Relaxed structures from a DFT study of these cases:
- the reaction Al* + F* + Hacac(g) → Al(acac)* + HF(g) at a top Al atom (originally bonded to 3 F and 3 O) on fluorinated α-Al2O3(0001), with 10.2 F per nm²
- the reaction Al(acac)* + 2 F* → Al vacancy + AlF2(acac)(g) at a top Al atom (originally bonded to 3 F and 3 O) on fluorinated α-Al2O3(0001), with 10.2 F per nm²
- the reaction Al* + 3 F* → Al vacancy + AlF3(g) at a top Al atom (originally bonded to 3 F and 3 O) on fluorinated α-Al2O3(0001), with 10.2 F per nm²
- the reaction Al* + 3 F* + Hacac(g) → Al vacancy + AlF2(acac)(g) + HF(g) at a top Al atom (originally bonded to 3 F and 3 O) on fluorinated α-Al2O3(0001), with 10.2 F per nm²
- the reaction Al* + F* + Sn(acac)2(g) → Al(acac)* + SnF(acac)(g) at a top Al atom (originally bonded to 3 F and 3 O) on fluorinated α-Al2O3(0001), with 10.2 F per nm²
- the reaction Al* + 3 F* + Sn(acac)2(g) → Al vacancy + AlF2(acac)(g) + SnF(acac)(g) at a top Al atom (originally bonded to 3 F and 3 O) on fluorinated α-Al2O3(0001), with 10.2 F per nm²
- a top Al atom (originally bonded to 3 F and 3 O) carrying 1 acac (the surface has 1 F fewer) on fluorinated α-Al2O3(0001), with 10.2 F per nm²

They can include metastable forms and reference structures, such as a clean host or a free molecule. Learned potentials proposed many of the starting structures, and made any amorphous part.

A slab (Al56C5F27H7O72), relaxed in r2SCAN+rVV10 with the first 42 atoms held:
167
Lattice="12.5758 0 0 -6.2879 10.891 0 0 0 30" pbc="T T F"
F 8.126 1.446 6.001
F 3.639 3.002 6.001
F -0.848 4.56 6
F 7.23 6.113 6.001
F 2.74 7.672 6
F -1.755 9.225 6
F 6.331 10.783 6
Al 0.031 0.167 7.603
Al 8.114 1.724 7.604
Al 3.624 3.28 7.603
Al -0.867 4.836 7.604
Al 7.217 6.391 7.604
Al 2.726 7.947 7.604
Al -1.766 9.503 7.603
F 8.436 0.029 8.319
F 3.944 1.584 8.319
F -0.547 3.14 8.318
F 7.538 4.697 8.318
F 3.046 6.253 8.318
F -1.445 7.808 8.318
F 6.639 9.364 8.318
O 11.106 0.622 8.385
O 1.325 1.072 8.357
O 6.614 2.178 8.385
O 9.409 2.628 8.357
O 2.123 3.734 8.385
O 4.918 4.184 8.357
O -2.368 5.29 8.385
O 0.427 5.74 8.357
O 5.716 6.846 8.385
O -4.065 7.295 8.357
O 1.225 8.402 8.385
O 4.02 8.852 8.357
O -3.267 9.957 8.384
O -0.472 10.407 8.357
Al 5.508 1.033 9.221
Al 1.017 2.589 9.221
Al 9.102 4.145 9.221
Al 4.61 5.701 9.221
Al 0.118 7.257 9.221
Al -4.372 8.813 9.221
Al 3.712 10.369 9.221
Al 2.664 0.472 9.543
Al 10.745 2.025 9.545
Al 6.256 3.581 9.543
Al 1.764 5.137 9.54
Al -2.728 6.692 9.543
Al 5.359 8.25 9.542
Al 0.866 9.807 9.542
O 4.29 0.106 10.466
O 6.815 0.522 10.487
O 9.608 0.898 10.472
O -0.203 1.664 10.471
O 2.319 2.085 10.484
O 5.12 2.454 10.461
O 7.882 3.222 10.469
O 10.406 3.636 10.488
O 0.625 4.012 10.467
O 3.387 4.784 10.456
O 5.918 5.199 10.482
O 8.712 5.567 10.47
O -1.102 6.332 10.468
O 1.422 6.749 10.488
O 4.222 7.127 10.466
O 6.986 7.89 10.47
O -3.067 8.306 10.489
O -0.27 8.677 10.466
O 2.494 9.445 10.469
O 5.018 9.861 10.49
O -4.761 10.235 10.469
Al 0.017 0.01 11.297
Al 8.093 1.566 11.307
Al 3.611 3.128 11.291
Al -0.887 4.674 11.293
Al 7.201 6.23 11.297
Al 2.71 7.79 11.292
Al -1.778 9.345 11.293
Al 5.374 1.031 11.827
Al 0.888 2.584 11.821
Al 8.956 4.136 11.829
Al 4.481 5.703 11.812
Al -0.012 7.252 11.817
Al -4.502 8.811 11.82
Al 3.578 10.367 11.822
O 11.153 0.512 12.635
O 3.854 1.699 12.62
O 6.671 2.057 12.622
O 2.167 3.627 12.628
O 4.687 4.064 12.616
O -2.326 5.178 12.632
O 0.201 5.595 12.65
O 2.97 6.366 12.645
O 5.764 6.745 12.631
O -1.523 7.918 12.647
O 1.276 8.291 12.626
O -3.219 9.852 12.634
O 8.357 0.132 12.665
O 1.104 0.928 12.657
O 9.187 2.482 12.655
O -0.627 3.248 12.657
O 7.447 4.801 12.663
O 8.29 7.152 12.653
O 3.802 8.71 12.655
O 6.565 9.476 12.658
O -0.692 10.26 12.651
Al 2.754 0.585 13.58
Al 10.804 2.124 13.578
Al 6.282 3.658 13.613
Al 1.837 5.232 13.563
Al -2.657 6.795 13.569
Al 5.429 8.351 13.579
Al 0.934 9.896 13.581
Al 12.466 0.009 13.891
Al 7.934 1.55 13.909
Al 3.502 3.116 13.886
Al -1.017 4.669 13.887
Al 7.068 6.224 13.887
Al 2.585 7.777 13.882
Al -1.913 9.352 13.887
O 2.374 1.982 14.729
F 5.062 2.654 14.654
O 10.454 3.532 14.746
O 5.966 5.107 14.746
O 1.475 6.636 14.721
O -3.01 8.199 14.732
O 5.068 9.756 14.743
O 6.865 0.385 14.772
F 9.529 1.01 14.814
O -0.427 1.521 14.769
O 7.665 3.074 14.762
F 0.541 4.123 14.821
O 3.159 4.635 14.754
F 8.635 5.681 14.821
O -1.327 6.184 14.763
F 4.142 7.228 14.825
O 6.769 7.746 14.768
F -0.337 8.761 14.787
O 2.276 9.282 14.769
F -4.844 10.345 14.833
O -2.205 10.875 14.761
Al 0.875 2.432 15.498
Al 8.944 3.985 15.501
Al 4.455 5.524 15.505
Al -0.022 7.084 15.492
Al -4.509 8.655 15.501
Al 3.558 10.211 15.501
Al 5.419 0.572 15.779
O 5.536 1.917 16.938
O -0.97 10.176 17.035
F 0.894 2.651 17.119
F 8.884 4.212 17.124
F 4.431 5.726 17.131
F 0.022 7.218 17.123
F -4.464 8.877 17.125
F 3.507 10.475 17.115
C 5.56 1.86 18.234
C -1.071 10.328 18.313
H 6.753 3.56 18.577
H 5.033 3.879 18.597
H -2.3 8.672 18.711
C 5.375 0.677 18.938
C 5.792 3.158 18.912
H -0.593 8.364 18.928
C -1.374 9.107 19.096
H 5.341 0.718 20.016
H 5.791 3.064 19.994
H -1.479 9.319 20.157

A slab (Al56C5F27H7O72), relaxed in r2SCAN+rVV10 with the first 42 atoms held:
167
Lattice="12.5758 0 0 -6.2879 10.891 0 0 0 30" pbc="T T F"
F 8.126 1.446 6.001
F 3.639 3.002 6.001
F -0.848 4.56 6
F 7.23 6.113 6.001
F 2.74 7.672 6
F -1.755 9.225 6
F 6.331 10.783 6
Al 0.031 0.167 7.603
Al 8.114 1.724 7.604
Al 3.624 3.28 7.603
Al -0.867 4.836 7.604
Al 7.217 6.391 7.604
Al 2.726 7.947 7.604
Al -1.766 9.503 7.603
F 8.436 0.029 8.319
F 3.944 1.584 8.319
F -0.547 3.14 8.318
F 7.538 4.697 8.318
F 3.046 6.253 8.318
F -1.445 7.808 8.318
F 6.639 9.364 8.318
O 11.106 0.622 8.385
O 1.325 1.072 8.357
O 6.614 2.178 8.385
O 9.409 2.628 8.357
O 2.123 3.734 8.385
O 4.918 4.184 8.357
O -2.368 5.29 8.385
O 0.427 5.74 8.357
O 5.716 6.846 8.385
O -4.065 7.295 8.357
O 1.225 8.402 8.385
O 4.02 8.852 8.357
O -3.267 9.957 8.384
O -0.472 10.407 8.357
Al 5.508 1.033 9.221
Al 1.017 2.589 9.221
Al 9.102 4.145 9.221
Al 4.61 5.701 9.221
Al 0.118 7.257 9.221
Al -4.372 8.813 9.221
Al 3.712 10.369 9.221
Al 2.664 0.471 9.543
Al 10.744 2.024 9.547
Al 6.256 3.581 9.543
Al 1.765 5.137 9.54
Al -2.728 6.692 9.543
Al 5.359 8.25 9.541
Al 0.866 9.807 9.543
O 4.291 0.106 10.466
O 6.815 0.522 10.49
O 9.607 0.899 10.476
O -0.203 1.664 10.471
O 2.32 2.084 10.485
O 5.121 2.454 10.463
O 7.883 3.222 10.47
O 10.406 3.635 10.488
O 0.626 4.011 10.466
O 3.387 4.784 10.456
O 5.919 5.199 10.481
O 8.712 5.567 10.469
O -1.101 6.332 10.467
O 1.422 6.75 10.488
O 4.222 7.128 10.466
O 6.985 7.89 10.469
O -3.068 8.305 10.487
O -0.27 8.678 10.465
O 2.493 9.446 10.47
O 5.017 9.862 10.49
O -4.762 10.235 10.468
Al 0.016 0.01 11.297
Al 8.092 1.568 11.313
Al 3.612 3.128 11.292
Al -0.885 4.674 11.29
Al 7.202 6.23 11.296
Al 2.71 7.791 11.291
Al -1.779 9.345 11.29
Al 5.377 1.031 11.829
Al 0.891 2.584 11.821
Al 8.957 4.135 11.828
Al 4.482 5.704 11.81
Al -0.011 7.252 11.816
Al -4.504 8.81 11.818
Al 3.573 10.369 11.826
O 11.151 0.513 12.638
O 3.857 1.695 12.624
O 6.675 2.058 12.624
O 2.171 3.625 12.629
O 4.689 4.066 12.612
O -2.323 5.176 12.628
O 0.204 5.593 12.648
O 2.971 6.367 12.642
O 5.765 6.746 12.629
O 8.29 7.152 12.65
O -1.525 7.914 12.643
O 1.274 8.293 12.626
O -3.22 9.849 12.629
O 8.352 0.134 12.677
O 1.104 0.927 12.657
O 9.187 2.482 12.659
O -0.624 3.246 12.655
O 7.449 4.801 12.662
O 3.799 8.712 12.655
O 6.563 9.476 12.657
O -0.693 10.261 12.656
Al 2.754 0.581 13.578
Al 10.805 2.124 13.578
Al 6.286 3.663 13.612
Al 1.843 5.231 13.56
Al -2.658 6.788 13.567
Al 5.427 8.351 13.578
Al 0.926 9.899 13.595
Al 12.464 0.009 13.892
Al 7.929 1.552 13.921
Al 3.512 3.113 13.889
Al -1.012 4.667 13.882
Al 7.07 6.228 13.885
Al 2.583 7.781 13.879
Al -1.916 9.34 13.878
F 5.085 2.663 14.639
O 2.381 1.978 14.727
O 10.461 3.531 14.74
O 5.968 5.112 14.745
O 1.481 6.634 14.717
O -3.011 8.19 14.729
O 5.065 9.757 14.742
O 6.846 0.401 14.795
F 9.525 1.006 14.829
O -0.423 1.521 14.774
O 7.67 3.08 14.775
F 0.545 4.122 14.82
O 3.164 4.633 14.756
F 8.639 5.683 14.812
O -1.323 6.181 14.757
F 4.144 7.234 14.813
O 6.769 7.748 14.768
F -0.336 8.753 14.782
O 2.269 9.284 14.771
F -4.848 10.344 14.832
O -2.223 10.848 14.765
Al 0.883 2.435 15.492
Al 8.958 3.991 15.504
Al 4.457 5.533 15.502
Al -0.017 7.076 15.491
Al -4.507 8.655 15.497
Al 3.557 10.203 15.507
Al 5.382 0.549 15.793
O 5.031 1.868 16.939
O -0.844 10.142 17.041
F 0.939 2.675 17.113
F 8.956 4.249 17.12
F 4.422 5.777 17.122
F 0.028 7.166 17.122
F -4.436 8.888 17.119
F 3.518 10.428 17.127
C 4.55 1.733 18.138
C -1.365 10.204 18.222
H 3.159 3.305 18.267
H -2.11 8.247 18.436
H 4.807 3.782 18.629
C 4.461 0.506 18.781
C 4.076 2.986 18.774
H -0.476 8.454 19.013
C -1.455 8.932 18.979
H 4.037 0.477 19.773
H 3.859 2.851 19.831
H -1.846 9.088 19.98

A slab (Al56C5F27H7O72), relaxed in r2SCAN+rVV10 with the first 42 atoms held:
167
Lattice="12.5758 0 0 -6.2879 10.891 0 0 0 30" pbc="T T F"
F 8.126 1.446 6.001
F 3.639 3.002 6.001
F -0.848 4.56 6
F 7.23 6.113 6.001
F 2.74 7.672 6
F -1.755 9.225 6
F 6.331 10.783 6
Al 0.031 0.167 7.603
Al 8.114 1.724 7.604
Al 3.624 3.28 7.603
Al -0.867 4.836 7.604
Al 7.217 6.391 7.604
Al 2.726 7.947 7.604
Al -1.766 9.503 7.603
F 8.436 0.029 8.319
F 3.944 1.584 8.319
F -0.547 3.14 8.318
F 7.538 4.697 8.318
F 3.046 6.253 8.318
F -1.445 7.808 8.318
F 6.639 9.364 8.318
O 11.106 0.622 8.385
O 1.325 1.072 8.357
O 6.614 2.178 8.385
O 9.409 2.628 8.357
O 2.123 3.734 8.385
O 4.918 4.184 8.357
O -2.368 5.29 8.385
O 0.427 5.74 8.357
O 5.716 6.846 8.385
O -4.065 7.295 8.357
O 1.225 8.402 8.385
O 4.02 8.852 8.357
O -3.267 9.957 8.384
O -0.472 10.407 8.357
Al 5.508 1.033 9.221
Al 1.017 2.589 9.221
Al 9.102 4.145 9.221
Al 4.61 5.701 9.221
Al 0.118 7.257 9.221
Al -4.372 8.813 9.221
Al 3.712 10.369 9.221
Al 2.664 0.471 9.543
Al 10.744 2.025 9.545
Al 6.256 3.581 9.544
Al 1.764 5.137 9.54
Al -2.728 6.692 9.544
Al 5.359 8.25 9.541
Al 0.866 9.807 9.542
O 4.29 0.107 10.466
O 6.815 0.522 10.487
O 9.608 0.898 10.473
O -0.204 1.665 10.471
O 2.319 2.084 10.484
O 5.12 2.455 10.462
O 7.882 3.222 10.47
O 10.405 3.635 10.489
O 0.625 4.012 10.467
O 3.387 4.783 10.456
O 5.918 5.199 10.482
O 8.712 5.567 10.471
O -1.102 6.332 10.468
O 1.422 6.749 10.488
O 4.222 7.127 10.466
O 6.985 7.89 10.471
O -3.068 8.306 10.49
O -0.27 8.677 10.465
O 2.494 9.445 10.469
O 5.018 9.861 10.49
O -4.761 10.235 10.469
Al 0.017 0.011 11.297
Al 8.093 1.566 11.307
Al 3.611 3.128 11.291
Al -0.887 4.674 11.293
Al 7.201 6.23 11.298
Al 2.71 7.789 11.29
Al -1.778 9.345 11.292
Al 5.374 1.031 11.827
Al 0.888 2.585 11.821
Al 8.956 4.136 11.829
Al 4.482 5.703 11.811
Al -0.013 7.252 11.816
Al -4.502 8.811 11.82
Al 3.578 10.367 11.822
O 11.153 0.512 12.636
O 3.854 1.699 12.62
O 6.671 2.057 12.623
O 2.167 3.627 12.628
O 4.688 4.064 12.616
O -2.326 5.178 12.633
O 0.201 5.594 12.649
O 2.971 6.366 12.644
O 5.764 6.745 12.632
O -1.524 7.917 12.647
O 1.276 8.291 12.624
O -3.22 9.853 12.634
O 8.357 0.132 12.665
O 1.104 0.929 12.657
O 9.187 2.482 12.656
O -0.627 3.248 12.656
O 7.447 4.801 12.664
O 8.29 7.152 12.654
O 3.802 8.709 12.655
O 6.565 9.476 12.659
O -0.692 10.26 12.65
Al 2.754 0.586 13.579
Al 10.804 2.125 13.578
Al 6.282 3.658 13.615
Al 1.837 5.232 13.562
Al -2.657 6.795 13.57
Al 5.429 8.351 13.579
Al 0.933 9.895 13.58
Al 12.464 0.009 13.892
Al 7.934 1.548 13.91
Al 3.502 3.116 13.886
Al -1.016 4.67 13.887
Al 7.069 6.224 13.888
Al 2.585 7.777 13.88
Al -1.913 9.352 13.885
O 2.374 1.982 14.73
F 5.062 2.654 14.655
O 10.455 3.533 14.745
O 5.965 5.107 14.747
O 1.476 6.635 14.719
O -3.01 8.199 14.731
O 5.066 9.756 14.745
O 6.864 0.384 14.772
F 9.528 1.007 14.82
O -0.428 1.521 14.77
O 7.665 3.073 14.763
F 0.541 4.123 14.821
O 3.159 4.635 14.754
F 8.635 5.681 14.824
O -1.325 6.185 14.764
F 4.143 7.229 14.823
O 6.77 7.746 14.77
F -0.337 8.761 14.785
O 2.273 9.28 14.766
F -4.845 10.346 14.834
O -2.206 10.876 14.758
Al 0.874 2.433 15.498
Al 8.945 3.984 15.502
Al 4.455 5.526 15.505
Al -0.02 7.086 15.492
Al -4.508 8.657 15.502
Al 3.555 10.206 15.503
Al 5.418 0.571 15.778
O 5.54 1.913 16.938
O -0.982 10.173 17.031
F 0.889 2.652 17.119
F 8.888 4.206 17.125
F 4.427 5.737 17.131
F 0.039 7.227 17.121
F -4.455 8.882 17.125
F 3.489 10.441 17.12
C 5.556 1.854 18.235
C -1.095 10.325 18.308
H 6.768 3.539 18.582
H 5.051 3.879 18.597
H -2.364 8.7 18.705
C 5.353 0.673 18.936
C 5.8 3.15 18.914
H -0.662 8.344 18.902
C -1.421 9.105 19.085
H 5.308 0.713 20.013
H 5.793 3.055 19.997
H -1.511 9.311 20.148

A slab (Al56C5F27H7O72), relaxed in r2SCAN+rVV10 with the first 42 atoms held:
167
Lattice="12.5758 0 0 -6.2879 10.891 0 0 0 30" pbc="T T F"
F 8.126 1.446 6.001
F 3.639 3.002 6.001
F -0.848 4.56 6
F 7.23 6.113 6.001
F 2.74 7.672 6
F -1.755 9.225 6
F 6.331 10.783 6
Al 0.031 0.167 7.603
Al 8.114 1.724 7.604
Al 3.624 3.28 7.603
Al -0.867 4.836 7.604
Al 7.217 6.391 7.604
Al 2.726 7.947 7.604
Al -1.766 9.503 7.603
F 8.436 0.029 8.319
F 3.944 1.584 8.319
F -0.547 3.14 8.318
F 7.538 4.697 8.318
F 3.046 6.253 8.318
F -1.445 7.808 8.318
F 6.639 9.364 8.318
O 11.106 0.622 8.385
O 1.325 1.072 8.357
O 6.614 2.178 8.385
O 9.409 2.628 8.357
O 2.123 3.734 8.385
O 4.918 4.184 8.357
O -2.368 5.29 8.385
O 0.427 5.74 8.357
O 5.716 6.846 8.385
O -4.065 7.295 8.357
O 1.225 8.402 8.385
O 4.02 8.852 8.357
O -3.267 9.957 8.384
O -0.472 10.407 8.357
Al 5.508 1.033 9.221
Al 1.017 2.589 9.221
Al 9.102 4.145 9.221
Al 4.61 5.701 9.221
Al 0.118 7.257 9.221
Al -4.372 8.813 9.221
Al 3.712 10.369 9.221
Al 2.661 0.468 9.543
Al 10.749 2.027 9.541
Al 6.257 3.585 9.542
Al 1.766 5.14 9.543
Al -2.731 6.691 9.547
Al 5.357 8.248 9.546
Al 0.867 9.804 9.54
O 4.289 0.107 10.467
O 6.811 0.525 10.487
O 9.611 0.904 10.465
O -0.2 1.667 10.468
O 2.322 2.083 10.487
O 5.121 2.454 10.464
O 7.883 3.222 10.468
O 10.408 3.638 10.488
O 0.628 4.012 10.468
O 3.391 4.776 10.465
O 5.917 5.19 10.49
O 8.709 5.566 10.474
O -1.1 6.332 10.471
O 1.423 6.753 10.487
O 4.223 7.122 10.467
O 6.983 7.888 10.473
O -3.069 8.302 10.487
O -0.271 8.68 10.467
O 2.488 9.452 10.457
O 5.02 9.867 10.48
O -4.763 10.234 10.47
Al 0.014 0.006 11.296
Al 8.099 1.566 11.289
Al 3.612 3.124 11.285
Al -0.881 4.678 11.295
Al 7.194 6.233 11.318
Al 2.714 7.797 11.3
Al -1.785 9.339 11.288
Al 5.378 1.027 11.812
Al 0.886 2.589 11.817
Al 8.966 4.145 11.821
Al 4.477 5.701 11.833
Al -0.005 7.25 11.822
Al -4.522 8.801 11.83
Al 3.583 10.37 11.811
O 8.359 0.143 12.644
O 11.155 0.523 12.626
O 1.104 0.93 12.649
O 3.861 1.688 12.637
O 6.669 2.063 12.621
O 9.192 2.487 12.65
O 2.167 3.629 12.634
O 4.695 4.035 12.647
O -2.321 5.18 12.633
O 2.961 6.364 12.636
O 5.772 6.723 12.637
O 1.272 8.291 12.634
O 3.79 8.736 12.614
O -3.222 9.843 12.627
O -0.622 3.253 12.656
O 7.458 4.8 12.67
O 0.208 5.596 12.66
O 8.286 7.15 12.659
O -1.522 7.915 12.652
O 6.548 9.467 12.667
O -0.694 10.264 12.653
Al 2.727 0.565 13.56
Al 10.816 2.127 13.577
Al 6.325 3.668 13.577
Al 1.861 5.251 13.595
Al -2.672 6.79 13.572
Al 5.38 8.329 13.63
Al 0.945 9.897 13.564
Al 12.457 0.003 13.884
Al 7.983 1.554 13.877
Al 3.472 3.123 13.868
Al -1.009 4.678 13.886
Al 7.022 6.211 13.933
Al 2.613 7.783 13.902
Al -1.911 9.332 13.877
O 6.873 0.416 14.733
O 2.387 1.967 14.733
F 5.07 2.518 14.726
O 10.459 3.534 14.739
O 1.477 6.647 14.741
F 4.171 7.37 14.666
O -3.011 8.197 14.736
F 9.541 1.01 14.806
O -0.414 1.526 14.763
O 7.669 3.052 14.767
F 0.547 4.123 14.83
O 3.18 4.619 14.783
O 5.963 5.028 14.787
F 8.628 5.673 14.822
O -1.325 6.188 14.768
O 6.776 7.744 14.785
F -0.355 8.794 14.818
O 2.261 9.309 14.757
O 5.072 9.787 14.754
F -4.834 10.352 14.808
O -2.227 10.846 14.759
Al 5.365 0.871 15.454
Al 0.883 2.433 15.488
Al 8.949 3.983 15.5
Al -0.027 7.104 15.495
Al -4.512 8.66 15.5
Al 3.559 10.194 15.517
Al 4.531 5.133 15.839
F 4.472 6.379 16.927
O 4.543 3.686 16.958
O 5.337 1.021 17.147
F 0.935 2.678 17.111
F 8.909 4.219 17.119
F -0.045 7.348 17.116
F -4.426 8.974 17.109
F 3.497 10.472 17.127
H 2.365 4.935 17.826
C 3.857 3.428 18.008
C 4.567 1.037 18.198
H -2.433 9.946 18.292
C 3.894 2.163 18.628
C 2.995 4.49 18.599
C -1.842 10.631 18.911
H 3.63 5.296 18.974
H -0.854 10.182 19.029
H 2.364 4.103 19.393
H 3.284 2.046 19.511
H -2.332 10.732 19.875

A slab (Al56C5F27H7O72), relaxed in r2SCAN+rVV10 with the first 42 atoms held:
167
Lattice="12.5758 0 0 -6.2879 10.891 0 0 0 30" pbc="T T F"
F 8.126 1.446 6.001
F 3.639 3.002 6.001
F -0.848 4.56 6
F 7.23 6.113 6.001
F 2.74 7.672 6
F -1.755 9.225 6
F 6.331 10.783 6
Al 0.031 0.167 7.603
Al 8.114 1.724 7.604
Al 3.624 3.28 7.603
Al -0.867 4.836 7.604
Al 7.217 6.391 7.604
Al 2.726 7.947 7.604
Al -1.766 9.503 7.603
F 8.436 0.029 8.319
F 3.944 1.584 8.319
F -0.547 3.14 8.318
F 7.538 4.697 8.318
F 3.046 6.253 8.318
F -1.445 7.808 8.318
F 6.639 9.364 8.318
O 11.106 0.622 8.385
O 1.325 1.072 8.357
O 6.614 2.178 8.385
O 9.409 2.628 8.357
O 2.123 3.734 8.385
O 4.918 4.184 8.357
O -2.368 5.29 8.385
O 0.427 5.74 8.357
O 5.716 6.846 8.385
O -4.065 7.295 8.357
O 1.225 8.402 8.385
O 4.02 8.852 8.357
O -3.267 9.957 8.384
O -0.472 10.407 8.357
Al 5.508 1.033 9.221
Al 1.017 2.589 9.221
Al 9.102 4.145 9.221
Al 4.61 5.701 9.221
Al 0.118 7.257 9.221
Al -4.372 8.813 9.221
Al 3.712 10.369 9.221
Al 2.672 0.477 9.54
Al 10.751 2.033 9.537
Al 6.25 3.583 9.545
Al -2.726 6.693 9.539
Al 5.359 8.246 9.537
Al 0.867 9.806 9.539
Al 1.763 5.132 9.553
O 4.302 0.104 10.469
O 6.818 0.518 10.489
O 9.616 0.904 10.473
O -0.205 1.671 10.467
O 2.324 2.083 10.49
O 5.126 2.452 10.474
O 7.878 3.229 10.455
O 10.413 3.643 10.489
O 0.621 4.01 10.487
O 3.384 4.779 10.465
O 5.913 5.198 10.471
O 8.716 5.572 10.472
O -1.108 6.336 10.472
O 1.419 6.75 10.487
O 4.219 7.126 10.466
O 6.987 7.893 10.458
O -3.061 8.306 10.481
O -0.266 8.682 10.475
O 2.497 9.441 10.464
O 5.019 9.865 10.487
O -4.749 10.241 10.465
Al 0.032 0.017 11.278
Al 8.084 1.577 11.286
Al 3.61 3.123 11.326
Al -0.894 4.688 11.324
Al 7.185 6.231 11.295
Al 2.71 7.775 11.292
Al -1.779 9.344 11.285
Al 5.388 1.044 11.843
Al 0.899 2.608 11.84
Al 8.942 4.185 11.816
Al 4.464 5.688 11.824
Al -0.01 7.236 11.823
Al -4.484 8.797 11.807
Al 3.592 10.355 11.791
O 8.389 0.139 12.642
O 11.193 0.506 12.625
O 3.875 1.671 12.642
O 9.176 2.532 12.599
O 4.698 4.057 12.623
O 7.428 4.808 12.636
O 0.198 5.596 12.64
O 5.767 6.738 12.608
O 8.306 7.156 12.628
O 1.281 8.295 12.625
O 3.8 8.711 12.645
O 6.582 9.475 12.618
O -3.188 9.844 12.61
O 1.08 0.957 12.657
O 6.699 2.041 12.651
O -0.634 3.21 12.708
O 2.191 3.606 12.656
O -2.305 5.132 12.68
O 2.956 6.356 12.663
O -1.514 7.907 12.664
O -0.672 10.277 12.699
Al 10.718 2.092 13.416
Al 2.709 0.549 13.526
Al 5.454 8.324 13.532
Al 0.962 9.893 13.518
Al 6.281 3.668 13.645
Al -2.669 6.769 13.622
Al 1.804 5.19 13.659
Al 8.047 1.623 13.903
Al 3.538 3.106 13.946
Al 7.105 6.233 13.881
Al 2.597 7.765 13.882
Al -1.878 9.311 13.876
Al 6.226 10.853 13.883
Al -0.957 4.647 13.964
F 7.018 0.394 14.708
O 9.67 1.119 14.717
O 2.495 1.924 14.747
F 5.1 2.733 14.717
F 8.692 5.689 14.68
O 6.791 7.771 14.717
O -3.009 8.234 14.748
O 5.089 9.706 14.687
F -2.231 10.8 14.713
O 7.687 3.131 14.751
F 0.586 4.269 14.765
O 3.196 4.652 14.782
O 5.996 5.148 14.756
O -1.316 6.194 14.79
O 1.485 6.684 14.753
F 4.155 7.251 14.805
F -0.33 8.83 14.825
O 2.272 9.303 14.775
O 10.524 3.472 14.933
O -4.811 10.507 14.864
O -0.373 1.403 15.084
Al 3.584 10.311 15.256
Al 4.484 5.557 15.505
Al -0.021 7.112 15.51
Al -4.54 8.777 15.45
Al 8.859 3.988 15.729
Al 1.311 1.236 15.763
Al 10.727 1.952 16.104
F 9.219 2.57 16.826
O 10.363 0.154 16.858
F 8.668 5.013 17.015
F 4.435 5.899 17.115
F 0.015 7.371 17.13
F -4.687 8.912 17.093
F 1.535 1.256 17.392
H 5.056 8.547 17.382
O -0.924 2.436 17.576
H 3.394 8.777 17.949
C 4.62 10.523 17.962
C 4.435 9.065 18.124
C -0.628 1.783 18.626
C 11.607 0.419 18.832
H 4.747 8.717 19.105
H 0.711 3.304 19.235
C 0.102 2.523 19.684
H 5.712 10.833 19.717
H 0.711 1.859 20.292
H -0.64 3.002 20.332
